Relaxed crystal structures

ZrRhCu (Cmcm), relaxed in r2SCAN:
{"group": "Cmcm", "cell": {"a": 4.199, "b": 9.048, "c": 5.087}, "sites": [["Zr", "4c", 0, 0.2918, 0.25], ["Rh", "4c", 0, 0.6012, 0.25], ["Cu", "4a", 0, 0, 0]]}

ZrRhCu (P4/nmm), relaxed in r2SCAN:
{"group": "P4/nmm", "origin": 2, "cell": {"a": 3.388, "c": 8.408}, "sites": [["Zr", "2c", 0.25, 0.25, 0.7431], ["Rh", "2c", 0.25, 0.25, 0.3939], ["Cu", "2c", 0.25, 0.25, 0.0677]]}

ZrRhCu (Cmcm), relaxed in PBEsol:
{"group": "Cmcm", "cell": {"a": 4.175, "b": 8.974, "c": 5.047}, "sites": [["Zr", "4c", 0, 0.292, 0.25], ["Rh", "4c", 0, 0.6005, 0.25], ["Cu", "4a", 0, 0, 0]]}

Sc5Al4 (P63/mcm), relaxed in r2SCAN:
{"group": "P6_3/mcm", "cell": {"a": 8.425, "c": 5.977}, "sites": [["Sc", "4d", "1/3", "2/3", 0], ["Sc", "6g", 0.2922, 0, 0.25], ["Al", "2b", 0, 0, 0], ["Al", "6g", 0.6337, 0, 0.25]]}
